Relaxed structures: Immm CsS(101) on Pm-3m BaSnO3(110)

2 cells of CsS(101) on 3 of BaSnO3(110), with [010] along [1-11]; the film is strained by −1.6% and −2.6% in the plane and +2.5% along its normal. The learned potential PET-MAD placed the film on the substrate, for up to three pairs of terminations. DFT then relaxed up to 6 Å on each side of the interface, with the rest of the substrate held and the rest of the film rigid, and the same atoms of each slab alone.

The interface (21 Ba, 20 Cs, 63 O, 20 S and 21 Sn atoms), relaxed in r2SCAN+rVV10:
145
Lattice="4.1233 5.8312 0 -8.2465 5.8312 0 0 0 56" pbc="T T F"
O -6.184 4.471 7.424
O -2.061 4.47 7.424
O 2.063 4.471 7.424
Ba -4.122 5.684 8.433
Ba 0.001 5.684 8.433
Ba -4.122 11.515 8.433
O 0.001 2.621 8.576
O -4.122 8.452 8.576
O 0.001 8.452 8.576
Sn -2.06 2.974 8.673
Sn 2.063 2.974 8.673
Sn -2.06 8.805 8.673
O -6.185 7.136 9.872
O -2.061 7.136 9.872
O 2.062 7.136 9.872
O -2.065 4.23 10.245
O 2.058 4.23 10.245
O -2.065 10.061 10.245
O -0.001 0.017 11.504
Sn -6.185 5.826 11.508
O -4.124 5.848 11.504
Sn -2.062 5.826 11.508
O -0.001 5.848 11.504
Sn 2.061 5.826 11.508
Ba -0.002 2.889 11.554
Ba -4.126 8.72 11.554
Ba -0.003 8.72 11.554
O -2.062 1.458 12.976
O -6.185 4.373 12.976
O -2.062 4.373 12.976
O 2.062 4.373 12.976
O -6.185 7.289 12.976
O -2.062 7.289 12.976
Ba 0 0 14.434
O -4.123 2.916 14.434
Sn -2.062 2.916 14.434
O 0 2.916 14.434
Sn 2.062 2.916 14.434
Ba -4.123 5.831 14.434
Ba 0 5.831 14.434
O -4.123 8.747 14.434
Sn -2.062 8.747 14.434
O -2.062 1.458 15.892
O -6.185 4.373 15.892
O -2.062 4.373 15.892
O 2.062 4.373 15.892
O -6.185 7.289 15.892
O -2.062 7.289 15.892
O 0 0 17.35
Ba -4.123 2.916 17.35
Ba 0 2.916 17.35
Sn -6.185 5.831 17.35
O -4.123 5.831 17.35
Sn -2.062 5.831 17.35
O 0 5.831 17.35
Sn 2.062 5.831 17.35
Ba -4.123 8.747 17.35
O -2.062 1.458 18.808
O -6.185 4.373 18.808
O -2.062 4.373 18.808
O 2.062 4.373 18.808
O -6.185 7.289 18.808
O -2.062 7.289 18.808
Ba 0 0 20.265
O -4.123 2.916 20.265
Sn -2.062 2.916 20.265
O 0 2.916 20.265
Sn 2.062 2.916 20.265
Ba -4.123 5.831 20.265
Ba 0 5.831 20.265
O -4.123 8.747 20.265
Sn -2.062 8.747 20.265
O -2.062 1.458 21.723
O -6.185 4.373 21.723
O -2.062 4.373 21.723
O 2.062 4.373 21.723
O -6.185 7.289 21.723
O -2.062 7.289 21.723
Ba 0.011 2.906 23.103
O 0.008 0.05 23.191
Sn -6.179 5.821 23.207
O -4.128 5.83 23.163
Sn -2.076 5.845 23.18
O -0.006 5.829 23.191
Sn 2.069 5.822 23.173
Ba -4.109 8.714 23.189
Ba -0.032 8.738 23.173
O -2.103 4.332 24.528
O 2.123 4.268 24.487
O -2.093 10.086 24.53
O 1.989 7.149 24.765
O -6.079 7.154 24.815
O -2.093 7.222 24.767
O -0.007 2.704 25.793
Sn -2.036 2.939 25.973
Sn 2.013 2.965 26.041
Ba -0.036 5.718 26.072
O 0.026 8.583 26.102
Sn -2.057 8.808 26.151
Ba -4.109 11.582 26.161
Ba -4.049 5.737 26.27
O -4.151 8.549 26.273
O 1.962 4.452 27.318
O -6.172 4.572 27.336
O -1.922 4.224 27.418
S -1.52 7.429 28.425
S 0.887 1.996 28.934
S -0.678 0.662 29.149
Cs -4.455 9.079 29.22
S -2.873 6.289 29.513
Cs -2.822 3.047 29.701
Cs 0.436 5.111 29.873
Cs -5.822 5.21 30.1
Cs -0.061 1.51 32.348
Cs -2.17 7.342 32.562
S -6.458 4.708 33.507
S -0.273 4.708 33.507
S -5.249 6.426 33.505
S 0.936 6.426 33.505
Cs -3.375 3.819 34.769
Cs -5.437 9.65 34.769
Cs -6.268 5.858 36.801
Cs -0.083 5.858 36.801
S -4.395 3.249 38.064
S 1.79 3.249 38.064
S -3.186 4.967 38.061
S 2.999 4.967 38.061
Cs -1.313 2.36 39.326
Cs -3.374 8.191 39.326
Cs -4.205 4.4 41.358
Cs 1.98 4.4 41.358
S -2.332 1.79 42.621
S -1.123 3.509 42.618
S -4.394 7.622 42.621
S -3.185 9.34 42.618
Cs -7.504 6.735 43.907
Cs -1.319 6.735 43.907
Cs -2.146 2.943 45.914
Cs -4.208 8.774 45.914
S -0.273 0.327 47.193
S 0.944 2.049 47.197
S -2.335 6.158 47.193
S -1.117 7.88 47.197
Cs -5.468 5.299 48.419
Cs 0.717 5.299 48.419

The strained slab of Immm CsS(101) alone (20 Cs and 20 S atoms), relaxed in r2SCAN+rVV10:
40
Lattice="4.1233 5.8312 0 -8.2465 5.8312 0 0 0 34.56" pbc="T T F"
Cs -2.153 2.853 6.925
Cs -4.217 8.693 6.938
S 0.887 2.002 8.149
S -1.173 7.831 8.146
S -0.335 0.279 8.166
S -2.395 6.108 8.157
Cs -5.488 5.229 9.428
Cs 0.697 5.227 9.434
Cs -0.14 1.439 11.435
Cs -2.205 7.268 11.427
S -6.521 4.663 12.722
S -0.336 4.663 12.722
S -5.312 6.381 12.72
S 0.873 6.381 12.72
Cs -3.438 3.774 13.985
Cs -5.5 9.605 13.985
Cs -6.331 5.814 16.017
Cs -0.146 5.814 16.017
S -4.458 3.205 17.279
S 1.727 3.205 17.279
S -3.249 4.923 17.277
S 2.935 4.923 17.277
Cs -1.376 2.316 18.542
Cs -3.438 8.147 18.542
Cs -4.269 4.356 20.574
Cs 1.916 4.355 20.574
S -2.396 1.746 21.837
S -1.187 3.464 21.834
S -4.457 7.577 21.837
S -3.249 9.295 21.834
Cs -7.567 6.691 23.123
Cs -1.382 6.691 23.123
Cs -2.209 2.899 25.129
Cs -4.271 8.73 25.129
S -0.337 0.282 26.409
S 0.881 2.005 26.413
S -2.398 6.113 26.409
S -1.181 7.836 26.413
Cs -5.532 5.255 27.635
Cs 0.653 5.255 27.635
